Relaxed surfaces of MgZr5N6 (C2/m)

Miller indices refer to the conventional cell with roughly a = 5.6 Å, b = 9.7 Å, c = 5.6 Å, beta = 109.5°. A slab's termination, or an adsorbate's site, needn't be the most stable one. Unless it was free, the lattice is the bulk crystal's, which may come from another functional.

A (131) slab (4 Mg, 24 N and 20 Zr atoms), relaxed in r2SCAN:
48
Lattice="7.1994 0 0 2.8805 8.6413 0 0 0 21.8822" pbc="T T F"
N 2.889 1.431 7.489
N 5.783 2.9 7.5
N 1.464 4.325 7.535
N 7.183 7.183 7.534
N 2.887 8.633 7.489
Zr 5.06 0.705 7.635
Zr 0.74 2.156 7.635
Zr 3.608 3.595 7.649
Zr 6.524 5.047 7.635
N 4.378 5.747 7.558
Mg 2.174 6.472 7.567
Zr 5.026 7.931 7.638
N 4.991 0.734 9.732
N 0.779 2.129 9.715
N 3.599 3.545 9.729
N 2.174 6.488 9.738
N 5.079 7.958 9.729
Mg 2.885 1.429 9.803
N 6.473 5.042 9.763
Zr 2.89 8.614 9.814
Zr 5.779 2.865 9.864
Zr 1.466 4.335 9.873
Zr 4.276 5.781 9.885
Zr 7.261 7.191 9.857
Zr 5.099 0.696 11.998
Zr 7.908 2.142 12.009
Zr 3.595 3.612 12.018
Zr 4.994 7.927 12.025
N 2.902 1.435 12.119
Mg 6.489 5.047 12.079
Zr 9.365 6.504 12.069
N 2.882 8.63 12.145
N 5.775 2.931 12.153
N 8.595 4.348 12.167
N 4.384 5.743 12.15
N 7.176 7.16 12.153
Zr 2.851 1.429 14.248
Zr 5.767 2.882 14.233
Zr 8.635 4.321 14.247
Zr 4.315 5.772 14.247
Zr 7.229 7.187 14.244
Mg 0.001 0.005 14.315
N 4.997 0.73 14.324
N 7.91 2.152 14.348
N 5.072 7.935 14.348
N 3.591 3.576 14.383
N 6.486 5.046 14.394
N 2.168 6.485 14.393

A (131) slab with H added as an adsorbate (1 H, 4 Mg, 24 N and 20 Zr atoms), relaxed in r2SCAN with the first 24 atoms held:
49
Lattice="7.1994 0 0 2.8805 8.6413 0 0 0 21.8822" pbc="T T F"
N 2.889 1.431 6.239
N 5.783 2.9 6.25
N 2.887 8.633 6.239
N 1.464 4.325 6.285
N 4.378 5.747 6.308
Mg 2.174 6.472 6.317
N 7.183 7.183 6.284
Zr 5.06 0.705 6.385
Zr 0.74 2.156 6.385
Zr 3.608 3.595 6.399
Zr 6.524 5.047 6.385
Zr 5.026 7.931 6.388
N 4.991 0.734 8.482
N 0.779 2.129 8.465
N 3.599 3.545 8.479
N 6.473 5.042 8.513
N 2.174 6.488 8.488
N 5.079 7.958 8.479
Mg 2.885 1.429 8.553
Zr 5.779 2.865 8.614
Zr 1.466 4.335 8.623
Zr 4.276 5.781 8.635
Zr 7.261 7.191 8.607
Zr 2.89 8.614 8.564
Zr 5.062 0.714 10.761
N 2.894 1.439 10.816
Zr 0.738 2.122 10.781
Zr 3.601 3.568 10.768
Mg 6.488 5.042 10.843
Zr 2.173 6.516 10.813
Zr 5.029 7.956 10.782
N 5.786 2.927 10.915
N 8.612 4.34 10.928
N 4.373 5.745 10.918
N 7.187 7.155 10.912
N 2.894 8.633 10.889
N 5.005 0.728 13.049
Zr 5.761 2.873 12.999
Zr 1.443 4.315 13.013
Zr 4.327 5.773 13.001
Zr 7.234 7.194 13.007
Mg 0.008 0.006 13.072
N 7.916 2.158 13.055
N 3.595 3.582 13.088
N 6.494 5.041 13.143
N 2.181 6.48 13.12
N 5.078 7.926 13.077
Zr 2.855 1.41 13.28
H 2.875 1.49 15.207

A (131) slab with S added as an adsorbate (4 Mg, 24 N, 1 S and 20 Zr atoms), relaxed in r2SCAN with the first 24 atoms held:
49
Lattice="7.1994 0 0 2.8805 8.6413 0 0 0 21.8822" pbc="T T F"
N 2.889 1.431 6.239
N 5.783 2.9 6.25
N 2.887 8.633 6.239
N 1.464 4.325 6.285
N 4.378 5.747 6.308
Mg 2.174 6.472 6.317
N 7.183 7.183 6.284
Zr 5.06 0.705 6.385
Zr 0.74 2.156 6.385
Zr 3.608 3.595 6.399
Zr 6.524 5.047 6.385
Zr 5.026 7.931 6.388
N 4.991 0.734 8.482
N 0.779 2.129 8.465
N 3.599 3.545 8.479
N 6.473 5.042 8.513
N 2.174 6.488 8.488
N 5.079 7.958 8.479
Mg 2.885 1.429 8.553
Zr 5.779 2.865 8.614
Zr 1.466 4.335 8.623
Zr 4.276 5.781 8.635
Zr 7.261 7.191 8.607
Zr 2.89 8.614 8.564
Zr 5.071 0.71 10.766
Zr 0.742 2.139 10.808
Zr 3.611 3.59 10.776
Zr 2.17 6.476 10.828
Zr 5.031 7.953 10.795
N 2.901 1.442 10.881
N 5.797 2.928 10.91
Mg 6.54 5.028 10.887
N 4.388 5.757 10.928
N 7.194 7.156 10.931
N 2.894 8.625 10.884
N 8.637 4.324 10.959
N 7.844 2.119 12.915
N 3.698 3.641 12.947
Zr 5.782 2.865 13.004
Zr 4.345 5.764 13.015
Zr 7.247 7.197 13.029
N 4.989 0.732 13.087
N 2.188 6.446 13.131
N 5.086 7.948 13.113
Mg 2.893 8.64 13.073
N 6.524 5.036 13.176
Zr 2.84 1.458 13.31
Zr 1.483 4.26 13.276
S 2.199 2.83 15.329

A (131) slab with S added as an adsorbate (4 Mg, 24 N, 1 S and 20 Zr atoms), relaxed in r2SCAN with the first 24 atoms held:
49
Lattice="7.1994 0 0 2.8805 8.6413 0 0 0 21.8822" pbc="T T F"
N 2.889 1.431 6.239
N 5.783 2.9 6.25
N 2.887 8.633 6.239
N 1.464 4.325 6.285
N 4.378 5.747 6.308
Mg 2.174 6.472 6.317
N 7.183 7.183 6.284
Zr 5.06 0.705 6.385
Zr 0.74 2.156 6.385
Zr 3.608 3.595 6.399
Zr 6.524 5.047 6.385
Zr 5.026 7.931 6.388
N 4.991 0.734 8.482
N 0.779 2.129 8.465
N 3.599 3.545 8.479
N 6.473 5.042 8.513
N 2.174 6.488 8.488
N 5.079 7.958 8.479
Mg 2.885 1.429 8.553
Zr 5.779 2.865 8.614
Zr 1.466 4.335 8.623
Zr 4.276 5.781 8.635
Zr 7.261 7.191 8.607
Zr 2.89 8.614 8.564
Zr 5.056 0.722 10.768
N 2.891 1.439 10.771
Zr 0.75 2.115 10.807
Zr 3.604 3.555 10.772
Zr 2.181 6.517 10.816
Zr 5.044 7.971 10.801
N 5.787 2.921 10.929
N 8.619 4.336 10.938
Mg 6.49 5.04 10.869
N 4.373 5.75 10.935
N 7.196 7.163 10.922
N 2.906 8.637 10.893
N 5.028 0.723 13.025
N 7.899 2.183 13.032
Zr 5.755 2.847 13.028
N 3.604 3.607 13.049
Zr 1.444 4.312 13.036
Zr 4.34 5.777 13.021
Zr 7.241 7.227 13.026
Mg 0.023 0.007 13.096
N 6.496 5.041 13.144
N 2.185 6.465 13.115
N 5.084 7.892 13.052
Zr 2.855 1.427 13.513
S 2.917 1.559 15.787

A (131) slab (4 Mg, 24 N and 20 Zr atoms), relaxed in HSE06+D4 with the first 24 atoms held:
48
Lattice="7.1994 0 0 2.8805 8.6413 0 0 0 21.8822" pbc="T T F"
N 2.889 1.431 6.239
N 5.783 2.9 6.25
N 2.887 8.633 6.239
N 1.464 4.325 6.285
N 4.378 5.747 6.308
Mg 2.174 6.472 6.317
N 7.183 7.183 6.284
Zr 5.06 0.705 6.385
Zr 0.74 2.156 6.385
Zr 3.608 3.595 6.399
Zr 6.524 5.047 6.385
Zr 5.026 7.931 6.388
N 4.991 0.734 8.482
N 0.779 2.129 8.465
N 3.599 3.545 8.479
N 6.473 5.042 8.513
N 2.174 6.488 8.488
N 5.079 7.958 8.479
Mg 2.885 1.429 8.553
Zr 5.779 2.865 8.614
Zr 1.466 4.335 8.623
Zr 4.276 5.781 8.635
Zr 7.261 7.191 8.607
Zr 2.89 8.614 8.564
Zr 5.099 0.693 10.714
Zr 7.913 2.154 10.722
Zr 3.613 3.606 10.726
Zr 4.999 7.912 10.734
N 2.898 1.432 10.836
Mg 6.489 5.045 10.791
Zr 9.357 6.494 10.788
N 2.888 8.62 10.845
N 5.781 2.926 10.857
N 8.614 4.349 10.872
N 4.368 5.744 10.865
N 7.179 7.157 10.862
Zr 2.853 1.42 12.935
Zr 5.767 2.87 12.915
Zr 1.439 4.311 12.927
Zr 4.318 5.766 12.933
Zr 7.236 7.187 12.928
Mg 0.009 0.004 12.996
N 4.986 0.731 13.022
N 0.718 2.15 13.048
N 5.09 7.928 13.033
N 3.595 3.566 13.064
N 6.486 5.039 13.066
N 2.173 6.471 13.085

A (131) slab with H added as an adsorbate (1 H, 4 Mg, 24 N and 20 Zr atoms), relaxed in HSE06+D4 with the first 24 atoms held:
49
Lattice="7.1994 0 0 2.8805 8.6413 0 0 0 21.8822" pbc="T T F"
N 2.889 1.431 6.239
N 5.783 2.9 6.25
N 2.887 8.633 6.239
N 1.464 4.325 6.285
N 4.378 5.747 6.308
Mg 2.174 6.472 6.317
N 7.183 7.183 6.284
Zr 5.06 0.705 6.385
Zr 0.74 2.156 6.385
Zr 3.608 3.595 6.399
Zr 6.524 5.047 6.385
Zr 5.026 7.931 6.388
N 4.991 0.734 8.482
N 0.779 2.129 8.465
N 3.599 3.545 8.479
N 6.473 5.042 8.513
N 2.174 6.488 8.488
N 5.079 7.958 8.479
Mg 2.885 1.429 8.553
Zr 5.779 2.865 8.614
Zr 1.466 4.335 8.623
Zr 4.276 5.781 8.635
Zr 7.261 7.191 8.607
Zr 2.89 8.614 8.564
Zr 5.066 0.71 10.734
Zr 0.739 2.126 10.746
Zr 3.605 3.559 10.734
Zr 5.035 7.955 10.747
N 2.893 1.437 10.8
Mg 6.488 5.042 10.804
Zr 9.367 6.516 10.787
N 5.786 2.92 10.876
N 8.626 4.342 10.889
N 4.363 5.747 10.886
N 7.19 7.157 10.875
N 2.898 8.626 10.851
Zr 5.761 2.868 12.935
Zr 1.448 4.313 12.949
Zr 4.327 5.773 12.94
Zr 7.239 7.193 12.944
Mg 0.012 0.006 13.01
N 4.996 0.733 12.998
N 7.916 2.165 13.002
N 3.6 3.581 13.031
N 5.093 7.919 13.02
N 6.494 5.038 13.072
N 2.182 6.465 13.072
Zr 2.854 1.405 13.203
H 2.869 1.503 15.127

A (131) slab with S added as an adsorbate (4 Mg, 24 N, 1 S and 20 Zr atoms), relaxed in HSE06+D4 with the first 24 atoms held:
49
Lattice="7.1994 0 0 2.8805 8.6413 0 0 0 21.8822" pbc="T T F"
N 2.889 1.431 6.239
N 5.783 2.9 6.25
N 2.887 8.633 6.239
N 1.464 4.325 6.285
N 4.378 5.747 6.308
Mg 2.174 6.472 6.317
N 7.183 7.183 6.284
Zr 5.06 0.705 6.385
Zr 0.74 2.156 6.385
Zr 3.608 3.595 6.399
Zr 6.524 5.047 6.385
Zr 5.026 7.931 6.388
N 4.991 0.734 8.482
N 0.779 2.129 8.465
N 3.599 3.545 8.479
N 6.473 5.042 8.513
N 2.174 6.488 8.488
N 5.079 7.958 8.479
Mg 2.885 1.429 8.553
Zr 5.779 2.865 8.614
Zr 1.466 4.335 8.623
Zr 4.276 5.781 8.635
Zr 7.261 7.191 8.607
Zr 2.89 8.614 8.564
Zr 5.071 0.71 10.736
Zr 3.609 3.583 10.743
Zr 0.742 2.139 10.772
Mg 6.532 5.032 10.845
Zr 2.164 6.482 10.799
Zr 5.031 7.954 10.755
N 2.889 8.62 10.847
N 2.897 1.442 10.862
N 5.794 2.925 10.871
N 1.444 4.329 10.926
N 4.376 5.76 10.893
N 7.192 7.159 10.89
N 7.819 2.127 12.861
Zr 5.78 2.866 12.938
N 3.713 3.656 12.892
Zr 4.341 5.762 12.95
Mg 0.011 0.004 13.007
N 4.97 0.739 13.031
Zr 7.242 7.199 12.961
N 6.517 5.04 13.1
N 2.183 6.438 13.08
N 5.097 7.944 13.055
Zr 2.843 1.446 13.221
Zr 1.478 4.265 13.182
S 2.198 2.819 15.217
